Relaxed surfaces of LiGaSe2 (I-42d)

Miller indices refer to the conventional cell with roughly a = 5.9 Å, c = 10.7 Å. A slab's termination, or an adsorbate's site, needn't be the most stable one. Unless it was free, the lattice is the bulk crystal's, which may come from another functional.

A (110) slab (6 Ga, 6 Li and 12 Se atoms), relaxed in r2SCAN+rVV10:
24
Lattice="6.789 0 0 -1.7662 6.5552 0 0 0 24.5234" pbc="T T F"
Se 2.713 5.801 6.744
Se 0.083 2.401 7.12
Li 2.494 3.382 7.299
Ga 6.386 0.118 7.564
Li 1.731 6.473 8.976
Se -0.66 5.684 9.1
Ga -0.832 3.273 9.16
Se 3.697 2.451 9.294
Se 0.286 2.498 11.156
Se 2.692 5.657 11.242
Ga 2.573 3.251 11.271
Li -1.714 6.536 11.257
Se 3.575 2.379 13.281
Li -0.83 3.258 13.266
Ga 1.69 6.528 13.252
Se -0.597 5.776 13.367
Se 2.814 5.728 15.229
Se 0.223 2.407 15.424
Ga -1.715 6.551 15.363
Li 2.614 3.195 15.547
Ga 5.503 3.395 16.96
Li 3.377 0.104 17.224
Se -0.8 5.678 17.403
Se 3.596 2.523 17.78

A (101) slab (6 Ga, 6 Li and 12 Se atoms), relaxed in r2SCAN+rVV10 with the first 10 atoms held:
24
Lattice="5.8395 0 0 -2.9197 6.1291 0 0 0 28.7337" pbc="T T F"
Li 2.92 2.369 11.435
Se 1.46 0.442 12.164
Ga 0 4.738 12.719
Se -1.36 2.858 13.36
Ga 0 0.978 14.002
Se 1.46 5.275 14.557
Li 2.92 3.347 15.286
Se 1.36 1.467 15.928
Li 0 5.716 16.569
Se -1.46 3.789 17.299
Se 1.493 3.272 7.028
Se -1.422 5.598 8.008
Ga 2.573 1.541 8.117
Ga 0.003 3.834 8.797
Se 4.459 1.901 9.459
Li 2.966 6.013 10.085
Se 1.33 4.236 10.783
Ga -0.019 1.953 17.836
Se 4.497 0.056 18.511
Ga 3.014 4.347 19.223
Se 1.502 2.464 19.644
Li 2.608 0.283 20.159
Li -0.141 3.18 21.28
Se -1.853 4.839 21.294

A (102) slab (12 Ga, 12 Li and 24 Se atoms), relaxed in r2SCAN+rVV10:
48
Lattice="5.8395 0 0 0 15.8921 0 0 0 24.0955" pbc="T T F"
Se 4.406 2.075 6.691
Se 4.11 13.806 6.838
Se 4.593 5.896 6.901
Se 4.323 9.729 7.172
Li 5.569 15.771 7.219
Li 5.646 11.955 7.316
Ga 5.531 3.8 7.579
Ga 5.552 7.843 7.777
Li 3.058 1.734 8.811
Li 2.996 5.754 8.938
Ga 3.069 13.739 8.892
Se 1.468 3.788 9.133
Se 1.574 11.785 9.118
Se 1.522 15.629 9.054
Se 1.567 7.806 9.183
Ga 2.931 9.859 9.155
Se 4.552 1.663 10.936
Se 4.401 13.68 10.942
Ga 0.075 15.535 10.958
Ga 0.081 3.615 11.122
Se 4.454 5.55 11.056
Se 4.318 9.607 11.105
Li 0.031 11.631 11.121
Li 0.054 7.636 11.245
Li 2.974 1.5 12.851
Se 1.535 3.587 13.039
Ga 3.001 5.521 12.974
Li 2.951 13.398 12.974
Se 1.399 15.422 12.99
Ga 2.995 9.494 13.137
Se 1.632 7.474 13.159
Se 1.481 11.349 13.154
Se 4.487 1.331 14.912
Ga 0.011 15.17 14.94
Se 4.388 5.349 14.962
Se 4.442 9.4 15.041
Se 4.493 13.244 14.977
Li 0.076 3.383 15.158
Ga 0.149 11.29 15.203
Li 0.139 7.403 15.284
Ga 2.632 1.294 16.318
Ga 2.611 5.337 16.517
Li 2.726 13.074 16.78
Li 2.649 9.258 16.876
Se 1.404 15.299 16.924
Se 1.673 3.24 17.195
Se 1.19 11.223 17.258
Se 1.486 7.062 17.404

A (211) slab (10 Ga, 10 Li and 20 Se atoms), relaxed in r2SCAN+rVV10 with the first 16 atoms held:
40
Lattice="6.789 0 0 -0.7451 10.6646 0 0 0 27.6156" pbc="T T F"
Li 5.161 5.245 11.472
Se 2.793 6.024 11.875
Li 4.278 1.423 12.106
Se 1.91 2.257 12.38
Ga 2.649 8.267 12.741
Se 0.367 8.998 12.971
Ga 1.766 4.445 13.375
Se 6.273 5.122 13.736
Li 0.883 0.624 14.01
Se 5.304 1.404 14.413
Li 6.044 7.467 14.644
Se 3.676 8.301 14.918
Ga 5.161 3.646 15.279
Se 2.878 4.377 15.509
Ga 3.532 10.489 15.913
Se 1.995 0.501 16.274
Se 4.46 0.834 7.045
Li 0.114 1.094 7.441
Se 1.817 3.457 8.517
Ga 3.946 2.404 8.587
Li 2.806 9.936 8.891
Se 0.33 10.529 9.39
Se 6.013 6.812 9.631
Li 1.418 5.76 9.793
Ga 0.832 2.076 10.264
Se 5.343 2.949 10.418
Ga 6.052 8.79 10.818
Se 3.808 9.703 11.192
Li 2.775 6.688 16.654
Se 0.312 7.335 16.968
Li 1.851 2.825 17.325
Ga -0.159 9.57 17.272
Se 6.24 3.7 17.409
Se 4.576 10.323 18.086
Ga 5.951 5.803 18.596
Li 5.097 2.148 18.995
Se 3.756 6.635 18.987
Se 2.766 2.604 19.635
Ga 2.399 4.841 19.734
Se 0.385 5.694 20.595
